Relaxed structures: Cmc21 Y3GaO6(110) on Pnma YAlO3(001)

1 cell of Y3GaO6(110) on 1 of YAlO3(001), with [001] along [100]; the film is strained by +4.0% and −1.6% in the plane and −1.1% along its normal. The learned potential PET-MAD placed the film on the substrate, for up to three pairs of terminations. DFT then relaxed up to 6 Å on each side of the interface, with the rest of the substrate held and the rest of the film rigid, and the same atoms of each slab alone.

The interface (14 Al, 6 Ga, 78 O and 32 Y atoms), relaxed in r2SCAN+rVV10:
130
Lattice="5.3082 0 0 0 7.3587 0 0 0 51.2" pbc="T T F"
O 1.717 0.129 6.736
O 1.718 3.551 6.734
O 0.017 5.519 7.276
Y 2.428 5.521 7.542
Y 2.765 1.843 7.572
Al 0.158 3.725 7.698
Al 0.158 7.313 7.699
O 5.098 1.84 7.769
O 3.788 3.954 8.661
O 3.788 7.083 8.663
O 1.081 3.957 9.252
O 1.083 7.078 9.251
O 2.512 1.839 9.784
Y 5.016 5.519 10.13
Al 2.664 0.001 10.216
Al 2.664 3.677 10.216
Y 0.253 1.84 10.27
O 2.791 5.518 10.641
O 4.205 0.337 11.288
O 4.205 3.342 11.287
O 1.565 0.328 11.758
O 1.565 3.351 11.758
O 0.111 5.519 12.373
Y 2.93 1.84 12.742
Al 0 0 12.802
Al 0 3.679 12.802
Y 2.378 5.519 12.863
O 5.197 1.84 13.232
O 3.752 4.001 13.869
O 3.752 7.037 13.869
O 1.098 4.001 14.32
O 1.098 7.037 14.32
O 2.543 1.84 14.957
Y 5.032 5.519 15.326
Al 2.654 0 15.386
Y 0.276 1.84 15.447
Al 2.654 3.679 15.386
O 2.765 5.519 15.816
O 4.21 0.322 16.453
O 4.21 3.357 16.453
O 1.556 0.322 16.904
O 1.556 3.357 16.904
O 0.111 5.519 17.541
Y 2.93 1.84 17.91
Al 0 0 17.97
Al 0 3.679 17.97
Y 2.378 5.519 18.031
O 5.197 1.84 18.4
O 3.736 4.005 18.999
O 3.747 7.039 19.024
O 1.098 3.973 19.496
O 1.094 7.063 19.505
O 2.558 1.837 20.138
Y 5.014 5.511 20.448
Al 2.659 0.037 20.576
Y 0.26 1.81 20.629
Al 2.655 3.642 20.56
O 2.694 5.512 20.911
O 4.287 3.51 21.475
O 4.259 0.107 21.572
O 1.569 0.373 22.169
O 1.549 3.33 22.17
O 0.237 5.518 22.969
Y 2.474 5.584 23.045
Al 5.219 0.066 23.138
Al 5.19 3.606 23.056
O 4.874 1.835 23.434
Y 2.604 1.952 23.708
O 3.672 4.04 24.049
O 3.648 6.988 24.315
O 0.904 0.19 24.808
O 0.914 3.408 24.94
Y 5.016 5.418 25.296
Ga 5.25 1.805 25.517
O 3.437 1.927 25.931
Y 2.427 7.288 26.576
O 3.592 5.321 26.845
O 1.008 5.592 27.02
O 0.845 1.617 27.19
Y 2.197 3.588 27.158
O 3.56 0.221 28.464
Y 4.846 5.396 28.691
O 3.63 3.413 28.903
O 0.972 3.722 29.082
Y 5.086 1.807 29.223
O 0.79 7.104 29.845
Ga 2.602 7.273 30.018
O 3.505 5.738 30.588
Y 2.404 3.743 30.726
O 3.402 1.193 31.09
O 0.748 2.093 31.558
Y 5.058 6.904 31.922
O 0.854 4.91 32.059
Ga 5.253 3.384 32.652
O 3.435 3.555 32.784
Y 2.426 1.479 33.341
O 3.611 6.881 33.555
O 0.977 7.235 33.733
Y 2.174 5.225 34.024
O 0.918 3.13 34.22
O 3.571 1.798 35.246
Y 4.827 7.058 35.443
O 3.632 5.05 35.738
O 0.958 5.403 35.913
Y 5.081 3.447 36.127
O 0.781 1.371 36.683
Ga 2.598 1.544 36.814
O 3.505 0.018 37.408
Y 2.404 5.381 37.546
O 3.402 2.831 37.91
O 0.748 3.731 38.378
Y 5.058 1.184 38.741
O 0.854 6.548 38.879
Ga 5.253 5.022 39.472
O 3.443 5.186 39.612
Y 2.438 3.094 40.206
O 3.62 1.169 40.365
O 0.983 1.467 40.6
Y 2.18 6.872 40.834
O 0.943 4.777 41.001
O 3.615 3.337 42.098
Y 4.872 1.371 42.351
O 3.717 6.692 42.421
Y 5.051 4.884 42.859
O 0.984 6.918 42.966
O 0.869 3.046 43.444
Ga 2.654 3.16 43.779
O 3.409 1.532 44.226
Y 2.646 6.876 44.224
O 3.283 4.778 44.468

The strained slab of Cmc21 Y3GaO6(110) alone (6 Ga, 36 O and 18 Y atoms), relaxed in r2SCAN+rVV10:
60
Lattice="5.3082 0 0 0 7.3587 0 0 0 33.6" pbc="T T F"
O 0.62 0.147 7.075
O 0.739 3.393 7.311
Y 5.286 5.408 7.315
Ga 5.295 1.764 7.771
O 3.508 1.88 8.106
O 3.624 5.374 8.572
Y 2.385 0.037 8.693
O 1.051 5.587 9.111
Y 2.205 3.554 9.189
O 0.945 1.585 9.447
O 3.577 0.148 10.547
Y 4.824 5.415 10.705
O 3.631 3.464 10.939
O 0.957 3.757 11.168
Y 5.079 1.832 11.339
O 0.778 7.094 11.921
Ga 2.588 7.259 12.094
O 3.5 5.737 12.652
Y 2.399 3.742 12.79
O 3.397 1.192 13.154
O 0.743 2.092 13.622
Y 5.053 6.903 13.985
O 0.849 4.909 14.123
Ga 5.248 3.383 14.716
O 3.43 3.554 14.848
Y 2.421 1.478 15.405
O 3.606 6.88 15.619
O 0.972 7.234 15.797
Y 2.169 5.224 16.088
O 0.913 3.129 16.284
O 3.566 1.797 17.309
Y 4.822 7.057 17.506
O 3.627 5.049 17.801
O 0.953 5.402 17.977
Y 5.076 3.446 18.191
O 0.775 1.37 18.747
Ga 2.593 1.543 18.878
O 3.5 0.017 19.471
Y 2.399 5.38 19.61
O 3.397 2.83 19.974
O 0.743 3.73 20.442
Y 5.053 1.183 20.805
O 0.849 6.547 20.943
Ga 5.248 5.021 21.535
O 3.438 5.185 21.676
Y 2.433 3.093 22.27
O 3.615 1.168 22.428
O 0.978 1.466 22.664
Y 2.175 6.871 22.898
O 0.938 4.776 23.065
O 3.61 3.336 24.162
Y 4.867 1.37 24.415
O 3.712 6.691 24.485
Y 5.046 4.883 24.923
O 0.979 6.917 25.03
O 0.864 3.045 25.508
Ga 2.649 3.159 25.842
O 3.404 1.531 26.29
Y 2.641 6.875 26.288
O 3.278 4.777 26.532

The interface (14 Al, 6 Ga, 78 O and 32 Y atoms), relaxed in r2SCAN+rVV10:
130
Lattice="5.3082 0 0 0 7.3587 0 0 0 51.2" pbc="T T F"
O 3.392 0.106 6.63
O 1.704 3.605 6.718
O 0.145 5.619 7.231
Y 2.761 1.975 7.616
Y 2.457 5.644 7.558
Al 0.192 3.791 7.702
Al 4.95 7.308 7.659
O 5.194 1.831 7.824
O 3.8 3.99 8.588
O 3.868 6.945 9.013
O 1.193 7.127 9.044
O 1.087 3.94 9.284
O 2.57 1.857 9.845
Y 5.096 5.529 10.22
Y 0.251 1.824 10.272
Al 2.662 3.687 10.286
Al 2.661 7.352 10.291
O 2.75 5.495 10.733
O 4.232 3.365 11.312
O 4.185 0.361 11.411
O 1.52 0.319 11.756
O 1.568 3.343 11.82
O 0.111 5.519 12.438
Y 2.93 1.84 12.806
Al 0 0 12.867
Al 0 3.679 12.867
Y 2.378 5.519 12.928
O 5.197 1.84 13.297
O 3.752 4.001 13.933
O 3.752 7.037 13.933
O 1.098 4.001 14.385
O 1.098 7.037 14.385
O 2.543 1.84 15.022
Y 5.032 5.519 15.39
Al 2.654 0 15.451
Y 0.276 1.84 15.512
Al 2.654 3.679 15.451
O 2.765 5.519 15.881
O 4.21 0.322 16.517
O 4.21 3.357 16.517
O 1.556 0.322 16.969
O 1.556 3.357 16.969
O 0.111 5.519 17.606
Al 0 0 18.035
Y 2.93 1.84 17.974
Al 0 3.679 18.035
Y 2.378 5.519 18.096
O 5.197 1.84 18.465
O 3.747 4.02 19.11
O 3.796 7.031 19.173
O 1.138 6.99 19.461
O 1.081 3.977 19.567
O 2.655 1.852 20.259
Al 2.633 3.738 20.645
Y 5.067 5.532 20.635
Al 2.594 7.31 20.602
Y 0.181 1.917 20.692
O 2.703 5.518 21.109
O 4.213 3.516 21.691
O 1.333 0.389 21.844
O 4.004 0.107 21.959
O 1.489 3.342 22.132
Y 2.834 1.854 22.983
O 0.307 5.528 22.96
Al 0.173 0.004 23.179
Al 5.282 3.699 23.264
O 5.054 1.821 23.407
Y 2.691 5.71 23.519
O 1.8 0.345 24.26
O 3.66 3.883 24.338
O 4.582 6.883 24.91
O 0.879 3.735 24.952
Y 0.325 1.592 25.496
Ga 0.208 5.399 25.71
O 1.962 5.769 26.118
Y 2.841 3.693 26.593
O 1.772 1.679 27.015
O 4.31 1.954 27.108
O 4.5 5.216 27.259
Y 3.116 7.286 27.278
O 1.786 3.95 28.556
Y 0.484 1.759 28.811
O 1.709 7.125 29.03
O 4.376 0.045 29.167
Y 0.267 5.503 29.331
O 4.558 3.452 29.959
Ga 2.745 3.627 30.103
O 1.848 2.091 30.689
Y 2.949 0.095 30.827
O 1.951 4.904 31.191
O 4.605 5.804 31.659
Y 0.296 3.256 32.023
O 4.5 1.262 32.16
Ga 0.1 7.095 32.753
O 1.918 7.266 32.885
Y 2.928 5.19 33.442
O 1.742 3.233 33.656
O 4.376 3.587 33.834
Y 3.179 1.577 34.125
O 4.435 6.84 34.321
O 1.782 5.508 35.347
Y 0.526 3.41 35.544
O 1.721 1.402 35.839
O 4.396 1.755 36.014
Y 0.273 7.158 36.228
O 4.573 5.082 36.784
Ga 2.755 5.255 36.915
O 1.848 3.729 37.509
Y 2.949 1.733 37.647
O 1.951 6.542 38.011
O 4.605 0.083 38.479
Y 0.296 4.895 38.842
O 4.5 2.9 38.98
Ga 0.1 1.374 39.573
O 1.911 1.538 39.713
Y 2.915 6.805 40.307
O 1.733 4.879 40.466
O 4.37 5.178 40.701
Y 3.173 3.224 40.935
O 4.411 1.129 41.102
O 1.739 7.048 42.199
O 1.636 3.044 42.522
Y 0.481 5.082 42.452
Y 0.302 1.236 42.96
O 4.37 3.27 43.067
O 4.485 6.757 43.545
Ga 2.699 6.871 43.88
Y 2.708 3.228 44.325
O 1.944 5.243 44.327
O 2.071 1.13 44.569
